Relaxed structures from a DFT study of Ca on B's site at the intrinsic stacking fault on (111) in BN (F-43m)

They can include metastable forms and reference structures, such as a clean host or a free molecule. Learned potentials proposed many of the starting structures, and made any amorphous part.

A guest at one site (B131CaN132, charge -1), relaxed in r2SCAN:
264
Lattice="7.6573 -4.4209 0 0 8.8419 0 0 0 22.9619" pbc="T T T"
N 6.38 -2.21 1.529
N 0.003 0.001 1.524
N 2.553 0 1.53
N 5.102 0.001 1.524
N 1.277 2.21 1.53
N 3.828 2.21 1.53
N 6.382 2.211 1.529
N -0.001 4.421 1.529
N 2.553 4.417 1.524
N 5.106 4.421 1.529
N 1.277 6.63 1.529
N 3.829 6.63 1.529
B 6.375 -0.733 2.048
B 6.388 3.687 2.048
B 2.553 5.887 2.048
B 5.105 -2.948 2.054
B 1.277 -0.736 2.053
B 3.828 -0.736 2.053
B 0.001 1.473 2.053
B 2.553 1.473 2.058
B 5.104 1.473 2.053
B 1.277 3.683 2.053
B 3.829 3.683 2.053
B 0 5.894 2.054
N 5.105 -2.948 3.607
N 1.279 -0.739 3.602
N 3.827 -0.739 3.602
N 6.368 -0.73 3.592
N 0 1.476 3.602
N 2.553 1.473 3.612
N 5.106 1.476 3.602
N 1.274 3.683 3.602
N 3.832 3.683 3.602
N 6.394 3.691 3.592
N 0 5.894 3.607
N 2.553 5.879 3.592
B 6.387 -3.679 4.13
B 5.097 -1.471 4.13
B 7.637 -1.462 4.111
B 1.278 0.737 4.14
B 3.828 0.737 4.14
B 6.375 0.742 4.13
B 2.553 2.946 4.14
B 5.125 2.959 4.111
B 1.275 5.149 4.13
B 3.831 5.149 4.13
B 2.553 7.345 4.111
B 0.008 7.371 4.13
N 7.613 -1.448 5.631
N 5.149 2.973 5.631
N 2.553 7.317 5.631
N 6.389 -3.672 5.685
N 5.091 -1.473 5.685
N 1.273 0.735 5.694
N 3.832 0.735 5.694
N 6.373 0.748 5.685
N 2.553 2.951 5.694
N 1.27 5.145 5.685
N 3.835 5.145 5.685
N 0.015 7.369 5.685
B 6.36 -2.196 6.207
B 2.553 -0.076 6.195
B 0.011 0.006 6.218
B 5.094 0.006 6.218
B 7.634 0.01 6.207
B 1.211 2.248 6.195
B 3.895 2.248 6.195
B 6.402 2.225 6.207
B 2.553 4.408 6.218
B 5.129 4.431 6.207
B 1.279 6.606 6.207
B 3.826 6.606 6.207
N 2.553 -0.357 7.646
N 0.967 2.389 7.646
N 4.138 2.389 7.646
N 6.315 -2.191 7.783
N 0.021 0.012 7.776
N 5.085 0.012 7.776
N 7.607 0.047 7.783
N 6.448 2.23 7.783
N 2.553 4.397 7.776
N 5.156 4.468 7.783
N 1.261 6.564 7.783
N 3.845 6.564 7.783
B 5.105 -2.948 8.302
B 7.601 -2.898 8.274
B 3.814 -0.811 8.274
B 6.35 -0.719 8.304
B 5.161 1.523 8.274
B 1.205 3.708 8.274
B 3.9 3.708 8.274
B 6.412 3.702 8.304
B 0 5.894 8.302
B 2.553 5.859 8.304
B 1.291 8.031 8.274
Ca 2.553 1.473 8.353
N 5.105 -2.948 9.885
N 1.29 -0.738 9.886
N 3.816 -0.738 9.886
N 6.37 -0.731 9.882
N 0.006 1.485 9.886
N 5.099 1.485 9.886
N 1.269 3.673 9.886
N 3.836 3.673 9.886
N 6.392 3.69 9.882
N 0 5.894 9.885
N 2.553 5.882 9.882
N 2.553 1.473 10.306
B 6.387 -3.678 10.404
B 5.097 -1.472 10.404
B 7.655 -1.472 10.409
B 6.376 0.743 10.404
B 5.108 2.949 10.409
B 1.274 5.149 10.404
B 3.831 5.149 10.404
B 0.008 7.37 10.404
B 2.553 7.365 10.409
B 1.28 0.738 10.501
B 3.826 0.738 10.501
B 2.553 2.943 10.501
N 2.553 -1.472 12.004
N 5.108 -1.478 11.997
N 6.386 0.736 11.997
N 0.002 2.946 12.004
N 5.103 2.946 12.004
N 7.655 2.943 11.997
N 1.275 5.162 11.997
N 3.831 5.162 11.997
N 6.377 5.157 11.997
N 1.238 0.714 12.072
N 3.867 0.714 12.072
N 2.553 2.991 12.072
B 7.645 -2.952 12.544
B 5.105 -2.948 12.516
B 3.839 -0.746 12.544
B 6.384 -0.739 12.518
B 5.118 1.469 12.544
B 1.274 3.697 12.544
B 3.831 3.697 12.544
B 6.378 3.682 12.518
B 0 5.894 12.516
B 2.553 5.898 12.518
B 1.266 8.096 12.544
B 2.553 1.473 12.553
N 5.105 -2.948 14.104
N 7.65 -2.944 14.12
N 3.829 -0.745 14.12
N 6.379 -0.736 14.105
N 2.553 1.473 14.126
N 5.113 1.477 14.12
N 1.269 3.688 14.12
N 3.836 3.688 14.12
N 6.384 3.685 14.105
N 0 5.894 14.104
N 2.553 5.892 14.105
N 1.276 8.096 14.12
B 6.379 -3.684 14.626
B 5.106 -1.476 14.626
B 7.653 -1.471 14.63
B 1.274 0.735 14.632
B 3.831 0.735 14.632
B 6.384 0.737 14.626
B 2.553 2.95 14.632
B 5.11 2.95 14.63
B 1.275 5.159 14.626
B 3.831 5.159 14.626
B 0 7.366 14.626
B 2.553 7.362 14.63
N 5.107 -1.475 16.191
N 7.656 -1.473 16.193
N 1.275 0.736 16.193
N 3.83 0.736 16.193
N 6.383 0.736 16.191
N 2.553 2.949 16.193
N 5.107 2.948 16.193
N 7.656 2.946 16.191
N 1.276 5.16 16.191
N 3.829 5.16 16.191
N 6.379 5.157 16.191
N 2.553 7.366 16.193
B 3.83 -2.211 16.707
B 6.381 -2.211 16.707
B 2.553 -0.001 16.707
B 5.107 -0.001 16.706
B 1.276 2.211 16.707
B 3.83 2.211 16.707
B 6.382 2.21 16.707
B 0 4.421 16.707
B 2.553 4.423 16.706
B 5.105 4.421 16.707
B 7.656 4.42 16.706
B 1.276 6.631 16.707
N 3.829 -2.211 18.268
N 6.381 -2.211 18.268
N 2.553 -0.001 18.268
N 5.106 -0.001 18.268
N 1.276 2.21 18.268
N 3.829 2.21 18.268
N 6.381 2.21 18.268
N 0.001 4.421 18.268
N 2.553 4.422 18.268
N 5.105 4.421 18.268
N 1.276 6.631 18.268
N 0 8.841 18.268
B 5.105 -2.948 18.785
B 1.276 -0.737 18.784
B 3.829 -0.737 18.784
B 6.382 -0.737 18.785
B 0 1.473 18.784
B 2.553 1.473 18.784
B 5.105 1.473 18.784
B 1.277 3.684 18.784
B 3.829 3.684 18.784
B 6.381 3.684 18.785
B 0 5.894 18.785
B 2.553 5.895 18.785
N 5.105 -2.948 20.343
N 1.276 -0.737 20.343
N 3.829 -0.737 20.343
N 6.382 -0.737 20.343
N 0 1.473 20.343
N 2.553 1.473 20.342
N 5.105 1.473 20.343
N 1.277 3.684 20.343
N 3.829 3.684 20.343
N 6.381 3.684 20.343
N 0 5.894 20.343
N 2.553 5.895 20.343
B 6.381 -3.684 20.862
B 2.553 -1.474 20.862
B 5.105 -1.474 20.862
B 1.277 0.737 20.861
B 3.829 0.737 20.861
B 6.381 0.737 20.862
B 0 2.947 20.862
B 2.553 2.947 20.861
B 5.105 2.947 20.862
B 1.276 5.158 20.862
B 3.829 5.158 20.862
B 0 7.368 20.862
N 6.381 -3.684 22.416
N 2.553 -1.474 22.418
N 5.105 -1.474 22.416
N 1.277 0.737 22.416
N 3.828 0.737 22.416
N 6.381 0.737 22.416
N 0 2.947 22.418
N 2.553 2.946 22.416
N 5.105 2.947 22.418
N 1.276 5.157 22.416
N 3.829 5.157 22.416
N 0 7.368 22.416
B 3.829 -2.211 22.939
B 6.381 -2.211 22.939
B 0.002 0 22.937
B 2.553 0 22.939
B 5.104 0 22.937
B 1.277 2.21 22.939
B 3.828 2.21 22.939
B 6.382 2.21 22.939
B 0 4.421 22.939
B 2.553 4.419 22.937
B 5.105 4.421 22.939
B 1.276 6.631 22.939

A guest at one site (B131CaN132, charge -1), relaxed in r2SCAN:
264
Lattice="7.6573 -4.4209 0 0 8.8419 0 0 0 22.9619" pbc="T T T"
N 2.553 -0.355 1.392
N 0.97 2.387 1.392
N 4.136 2.387 1.393
N 6.316 -2.191 1.53
N 0.02 0.011 1.523
N 5.085 0.011 1.523
N 7.608 0.047 1.53
N 6.447 2.23 1.53
N 2.553 4.397 1.523
N 5.155 4.467 1.53
N 1.261 6.564 1.53
N 3.845 6.564 1.53
B 7.602 -2.899 2.02
B 3.814 -0.81 2.02
B 5.16 1.522 2.02
B 1.206 3.707 2.02
B 3.899 3.707 2.02
B 1.291 8.032 2.02
B 5.105 -2.948 2.05
B 6.351 -0.719 2.05
Ca 2.552 1.473 2.112
B 6.412 3.701 2.05
B 0 5.894 2.05
B 2.553 5.859 2.05
N 5.105 -2.948 3.635
N 1.289 -0.737 3.633
N 3.816 -0.737 3.633
N 6.371 -0.731 3.629
N 0.007 1.484 3.633
N 5.099 1.484 3.633
N 1.27 3.672 3.633
N 3.835 3.672 3.633
N 6.392 3.69 3.629
N 0 5.894 3.635
N 2.553 5.882 3.629
B 6.388 -3.68 4.148
B 5.098 -1.471 4.148
B 7.656 -1.473 4.148
B 6.375 0.741 4.148
N 2.553 1.473 4.065
B 5.107 2.948 4.148
B 1.276 5.15 4.148
B 3.829 5.15 4.148
B 0.007 7.371 4.148
B 2.553 7.365 4.148
B 1.281 0.739 4.248
B 3.824 0.739 4.248
B 2.553 2.942 4.248
N 5.108 -1.476 5.73
N 7.656 -1.473 5.731
N 6.384 0.735 5.73
N 5.106 2.948 5.731
N 7.655 2.945 5.73
N 1.277 5.161 5.73
N 3.829 5.161 5.73
N 6.379 5.156 5.73
N 2.553 7.366 5.731
N 1.238 0.714 5.804
N 3.867 0.714 5.804
N 2.553 2.991 5.804
B 3.831 -2.21 6.242
B 6.381 -2.213 6.242
B 6.381 2.208 6.242
B 0.002 4.422 6.242
B 5.103 4.422 6.242
B 1.274 6.632 6.242
B 2.553 -0.008 6.276
B 5.121 -0.009 6.275
B 1.27 2.214 6.276
B 3.836 2.214 6.276
B 2.553 4.439 6.275
B 7.642 4.411 6.275
N 3.83 -2.209 7.818
N 6.382 -2.213 7.818
N 2.553 -0.005 7.835
N 5.118 -0.008 7.837
N 1.272 2.212 7.835
N 3.833 2.212 7.835
N 6.38 2.208 7.818
N 0.002 4.421 7.818
N 2.553 4.435 7.837
N 5.103 4.421 7.818
N 7.645 4.413 7.837
N 1.275 6.633 7.818
B 7.653 -2.95 8.34
B 5.105 -2.948 8.33
B 3.833 -0.74 8.34
B 6.387 -0.74 8.339
B 2.553 1.473 8.342
B 5.11 1.471 8.34
B 1.276 3.689 8.34
B 3.829 3.689 8.34
B 6.376 3.68 8.339
B 0 5.894 8.33
B 2.553 5.901 8.339
B 1.272 8.102 8.34
N 5.105 -2.948 9.898
N 7.656 -2.949 9.903
N 3.831 -0.738 9.903
N 6.385 -0.74 9.903
N 2.553 1.473 9.903
N 5.107 1.472 9.903
N 1.276 3.686 9.903
N 3.829 3.686 9.903
N 6.377 3.681 9.903
N 0 5.894 9.898
N 2.553 5.899 9.903
N 1.275 8.103 9.903
B 2.553 -1.473 10.423
B 5.107 -1.475 10.42
B 1.275 0.736 10.421
B 3.83 0.736 10.421
B 6.383 0.735 10.42
B 0.001 2.946 10.423
B 2.553 2.948 10.421
B 5.104 2.946 10.423
B 7.656 2.946 10.42
B 1.277 5.159 10.42
B 3.829 5.159 10.42
B 6.38 5.156 10.42
N 2.553 -1.473 11.995
N 5.106 -1.474 11.994
N 1.276 0.736 11.994
N 3.829 0.736 11.994
N 6.382 0.736 11.994
N 0.001 2.947 11.995
N 2.553 2.947 11.994
N 5.105 2.947 11.995
N 1.276 5.158 11.994
N 3.829 5.158 11.994
N 6.381 5.157 11.994
N 0 7.367 11.994
B 5.105 -2.948 12.519
B 1.276 -0.737 12.519
B 3.829 -0.737 12.519
B 6.382 -0.738 12.519
B 0 1.473 12.519
B 2.553 1.473 12.519
B 5.105 1.473 12.519
B 1.277 3.684 12.519
B 3.829 3.684 12.519
B 6.381 3.683 12.519
B 0 5.894 12.519
B 2.553 5.895 12.519
N 5.105 -2.948 14.088
N 1.276 -0.737 14.088
N 3.829 -0.737 14.088
N 6.381 -0.737 14.088
N 0 1.473 14.088
N 2.553 1.473 14.087
N 5.105 1.473 14.088
N 1.277 3.684 14.088
N 3.829 3.684 14.088
N 6.381 3.684 14.088
N 0 5.894 14.088
N 2.553 5.894 14.088
B 6.381 -3.684 14.611
B 2.553 -1.474 14.611
B 5.105 -1.474 14.611
B 1.277 0.737 14.61
B 3.829 0.737 14.61
B 6.381 0.736 14.611
B 0 2.947 14.611
B 2.553 2.947 14.61
B 5.105 2.947 14.611
B 1.276 5.157 14.611
B 3.829 5.157 14.611
B 0 7.368 14.611
N 6.381 -3.684 16.164
N 2.553 -1.474 16.165
N 5.105 -1.474 16.164
N 1.277 0.737 16.163
N 3.828 0.737 16.163
N 6.381 0.737 16.164
N 0 2.947 16.165
N 2.553 2.946 16.163
N 5.105 2.947 16.165
N 1.276 5.157 16.164
N 3.829 5.157 16.164
N 0 7.368 16.164
B 3.829 -2.211 16.687
B 6.381 -2.211 16.687
B 0.002 0 16.685
B 2.553 0 16.687
B 5.104 0 16.685
B 1.277 2.21 16.687
B 3.828 2.21 16.687
B 6.382 2.21 16.687
B 0 4.421 16.687
B 2.553 4.419 16.685
B 5.105 4.421 16.687
B 1.276 6.631 16.687
N 6.38 -2.21 18.238
N 0.003 0.001 18.234
N 2.553 0 18.239
N 5.102 0.001 18.234
N 1.277 2.21 18.239
N 3.828 2.21 18.239
N 6.382 2.211 18.238
N -0.001 4.421 18.238
N 2.553 4.417 18.234
N 5.106 4.421 18.238
N 1.277 6.63 18.238
N 3.829 6.63 18.238
B 5.105 -2.948 18.764
B 1.277 -0.737 18.762
B 3.828 -0.737 18.762
B 6.375 -0.734 18.758
B 0.001 1.473 18.762
B 2.553 1.473 18.767
B 5.104 1.473 18.762
B 1.277 3.683 18.762
B 3.829 3.683 18.762
B 6.388 3.687 18.758
B 0 5.894 18.764
B 2.553 5.887 18.758
N 5.105 -2.948 20.316
N 1.279 -0.739 20.311
N 3.827 -0.739 20.311
N 6.368 -0.73 20.301
N 0 1.476 20.311
N 2.553 1.473 20.321
N 5.106 1.476 20.311
N 1.274 3.683 20.311
N 3.832 3.683 20.311
N 6.394 3.691 20.301
N 0 5.894 20.316
N 2.553 5.879 20.301
B 6.387 -3.679 20.839
B 5.097 -1.472 20.839
B 7.637 -1.462 20.82
B 1.277 0.737 20.849
B 3.828 0.737 20.849
B 6.375 0.742 20.839
B 2.553 2.946 20.849
B 5.125 2.958 20.82
B 1.275 5.149 20.839
B 3.831 5.149 20.839
B 2.553 7.345 20.82
B 0.008 7.37 20.839
N 7.614 -1.449 22.341
N 5.149 2.972 22.341
N 2.553 7.317 22.341
N 6.389 -3.673 22.394
N 5.091 -1.473 22.394
N 1.273 0.735 22.402
N 3.832 0.735 22.402
N 6.374 0.748 22.394
N 2.553 2.95 22.402
N 1.27 5.145 22.394
N 3.835 5.145 22.394
N 0.014 7.369 22.394
B 6.361 -2.196 22.916
B 2.553 -0.075 22.904
B 0.011 0.006 22.927
B 5.094 0.006 22.927
B 7.634 0.01 22.916
B 1.212 2.247 22.904
B 3.894 2.247 22.904
B 6.402 2.225 22.916
B 2.553 4.408 22.927
B 5.128 4.431 22.916
B 1.279 6.606 22.916
B 3.826 6.606 22.916

A guest at one site (B131CaN132, charge -1), relaxed in r2SCAN:
264
Lattice="7.6573 -4.4209 0 0 8.8419 0 0 0 22.9619" pbc="T T T"
Ca 0.001 0 0.028
N 3.818 -2.204 1.545
N 6.375 -2.222 1.549
N 2.546 0.011 1.549
N 1.283 2.199 1.549
N 3.84 2.217 1.545
N 6.395 2.211 1.549
N 0.001 4.409 1.545
N 5.112 4.432 1.549
N 1.264 6.632 1.549
N 5.105 0 1.551
N 2.553 4.421 1.551
N 0.001 0 1.981
B 5.103 -2.946 2.064
B 3.823 -0.732 2.064
B 6.381 -0.745 2.064
B 2.555 1.475 2.064
B 5.112 1.477 2.064
B 1.277 3.676 2.064
B 3.836 3.688 2.064
B 0.001 5.892 2.064
B 2.546 5.898 2.064
B 1.272 -0.734 2.164
B 0.001 1.469 2.164
B 6.386 3.687 2.164
N 5.104 -2.947 3.647
N 3.832 -0.739 3.646
N 6.382 -0.733 3.646
N 2.554 1.474 3.647
N 5.102 1.472 3.646
N 1.277 3.687 3.646
N 3.826 3.682 3.646
N 0.001 5.893 3.647
N 2.556 5.893 3.646
N 1.315 -0.759 3.72
N 0.001 1.518 3.72
N 6.343 3.662 3.72
B 6.375 -3.68 4.192
B 2.569 -1.483 4.191
B 5.107 -1.472 4.158
B 1.284 0.741 4.192
B 3.829 0.735 4.158
B 6.38 0.738 4.158
B 2.551 2.949 4.158
B 5.09 2.938 4.191
B 0.001 2.965 4.191
B 1.279 5.159 4.158
B 3.829 5.155 4.158
B 0.001 7.36 4.192
N 5.107 -1.473 5.734
N 3.828 0.735 5.734
N 6.38 0.739 5.734
N 2.551 2.948 5.734
N 1.278 5.16 5.734
N 3.83 5.156 5.734
N 6.377 -3.682 5.751
N 2.566 -1.481 5.753
N 1.281 0.739 5.751
N 5.093 2.94 5.753
N 0.001 2.962 5.753
N 0.001 7.363 5.751
B 5.105 0 6.246
B 2.553 4.421 6.246
B 3.835 -2.214 6.255
B 6.381 -2.205 6.256
B 0.001 0 6.258
B 2.558 -0.002 6.256
B 1.277 2.216 6.256
B 3.824 2.207 6.255
B 6.377 2.208 6.256
B 0.001 4.427 6.255
B 5.101 4.419 6.256
B 1.281 6.629 6.256
N 3.833 -2.213 7.819
N 6.381 -2.208 7.82
N 0.001 0 7.82
N 2.555 -0.001 7.82
N 5.105 0 7.815
N 1.277 2.213 7.82
N 3.825 2.208 7.819
N 6.38 2.209 7.82
N 0.001 4.426 7.819
N 2.553 4.421 7.815
N 5.103 4.42 7.82
N 1.278 6.63 7.82
B 5.106 -2.948 8.334
B 1.278 -0.737 8.333
B 3.831 -0.738 8.332
B 6.382 -0.735 8.332
B 0.001 1.475 8.333
B 2.552 1.473 8.334
B 5.104 1.473 8.332
B 1.277 3.686 8.332
B 3.827 3.683 8.332
B 6.381 3.684 8.333
B 0.001 5.895 8.334
B 2.555 5.894 8.332
N 5.106 -2.948 9.894
N 1.277 -0.737 9.893
N 3.83 -0.737 9.893
N 6.382 -0.736 9.893
N 0.001 1.474 9.893
N 2.552 1.473 9.894
N 5.105 1.473 9.893
N 1.277 3.685 9.893
N 3.828 3.684 9.893
N 6.381 3.684 9.893
N 0.001 5.895 9.894
N 2.554 5.894 9.893
B 6.382 -3.684 10.415
B 2.553 -1.474 10.415
B 5.106 -1.474 10.415
B 1.277 0.737 10.415
B 3.829 0.737 10.415
B 6.381 0.737 10.415
B 0.001 2.948 10.415
B 2.553 2.947 10.415
B 5.105 2.947 10.415
B 1.277 5.158 10.415
B 3.829 5.158 10.415
B 0.001 7.368 10.415
N 6.382 -3.684 11.985
N 2.553 -1.474 11.985
N 5.106 -1.474 11.985
N 1.277 0.737 11.985
N 3.829 0.737 11.985
N 6.382 0.737 11.985
N 0.001 2.947 11.985
N 2.553 2.947 11.985
N 5.105 2.947 11.985
N 1.277 5.158 11.985
N 3.829 5.158 11.985
N 0.001 7.368 11.985
B 5.106 -2.947 12.512
B 1.276 -0.737 12.512
B 3.829 -0.737 12.512
B 6.382 -0.737 12.512
B 0.001 1.473 12.512
B 2.553 1.474 12.512
B 5.105 1.474 12.512
B 1.277 3.684 12.512
B 3.829 3.684 12.512
B 6.382 3.684 12.512
B 0.001 5.895 12.512
B 2.553 5.895 12.512
N 5.106 -2.947 14.079
N 1.276 -0.736 14.077
N 3.829 -0.737 14.078
N 6.382 -0.737 14.078
N 0.001 1.473 14.077
N 2.553 1.474 14.079
N 5.106 1.474 14.078
N 1.277 3.684 14.078
N 3.829 3.684 14.078
N 6.382 3.685 14.077
N 0.001 5.895 14.079
N 2.553 5.895 14.078
B 6.382 -3.684 14.604
B 2.552 -1.473 14.601
B 5.105 -1.473 14.603
B 1.276 0.737 14.604
B 3.829 0.737 14.603
B 6.381 0.737 14.603
B 0.001 2.946 14.601
B 2.553 2.948 14.603
B 5.107 2.948 14.601
B 1.277 5.158 14.603
B 3.829 5.158 14.603
B 0.001 7.369 14.604
N 2.55 -1.472 16.149
N 0.001 2.944 16.149
N 5.108 2.949 16.149
N 6.382 -3.684 16.155
N 5.104 -1.473 16.154
N 1.276 0.737 16.155
N 3.83 0.737 16.154
N 6.382 0.736 16.154
N 2.554 2.948 16.154
N 1.277 5.157 16.154
N 3.828 5.158 16.154
N 0.001 7.369 16.155
B 3.823 -2.207 16.674
B 6.382 -2.211 16.678
B 0.001 0 16.683
B 2.552 0 16.678
B 5.105 0 16.68
B 1.276 2.21 16.678
B 3.835 2.214 16.674
B 6.382 2.211 16.678
B 0.001 4.414 16.674
B 2.553 4.421 16.68
B 5.106 4.421 16.678
B 1.276 6.632 16.678
N 3.816 -2.203 18.217
N 6.379 -2.211 18.227
N 0.001 0 18.237
N 2.553 0.003 18.227
N 5.105 0 18.232
N 1.279 2.21 18.227
N 3.842 2.218 18.217
N 6.384 2.209 18.227
N 0.001 4.406 18.217
N 2.553 4.421 18.232
N 5.105 4.424 18.227
N 1.275 6.63 18.227
B 5.085 -2.936 18.736
B 2.573 1.485 18.736
B 0.001 5.871 18.736
B 1.276 -0.736 18.765
B 3.823 -0.731 18.755
B 6.38 -0.745 18.755
B 0.001 1.473 18.765
B 5.113 1.476 18.755
B 1.278 3.676 18.755
B 3.835 3.69 18.755
B 6.383 3.685 18.765
B 2.545 5.897 18.755
N 5.061 -2.922 20.257
N 1.28 -0.739 20.318
N 3.821 -0.725 20.31
N 6.375 -0.749 20.31
N 0.001 1.477 20.318
N 2.597 1.499 20.257
N 5.12 1.475 20.31
N 1.283 3.672 20.31
N 3.837 3.696 20.31
N 6.379 3.682 20.318
N 0.001 5.844 20.257
N 2.539 5.895 20.31
B 6.317 -3.647 20.82
B 2.542 -1.467 20.843
B 5.082 -1.463 20.832
B 6.384 0.712 20.832
B 1.341 0.774 20.82
B 3.85 0.752 20.832
B 0.001 2.935 20.843
B 2.576 2.958 20.832
B 5.116 2.954 20.843
B 1.274 5.133 20.832
B 3.808 5.173 20.832
B 0.001 7.294 20.82
N 6.075 -3.507 22.27
N 1.584 0.914 22.27
N 0.001 7.014 22.27
N 2.533 -1.462 22.401
N 5.055 -1.427 22.408
N 6.366 0.67 22.408
N 3.895 0.757 22.408
N 0.001 2.924 22.401
N 2.603 2.994 22.408
N 5.126 2.959 22.401
N 1.292 5.091 22.408
N 3.764 5.178 22.408
B 3.798 -2.193 22.928
B 6.311 -2.187 22.898
B 2.608 0.049 22.898
B 5.105 0 22.928
B 6.396 2.138 22.898
B 1.347 2.234 22.898
B 3.86 2.228 22.928
B 0.001 4.385 22.928
B 2.553 4.421 22.928
B 5.05 4.47 22.898
B 1.262 6.559 22.898
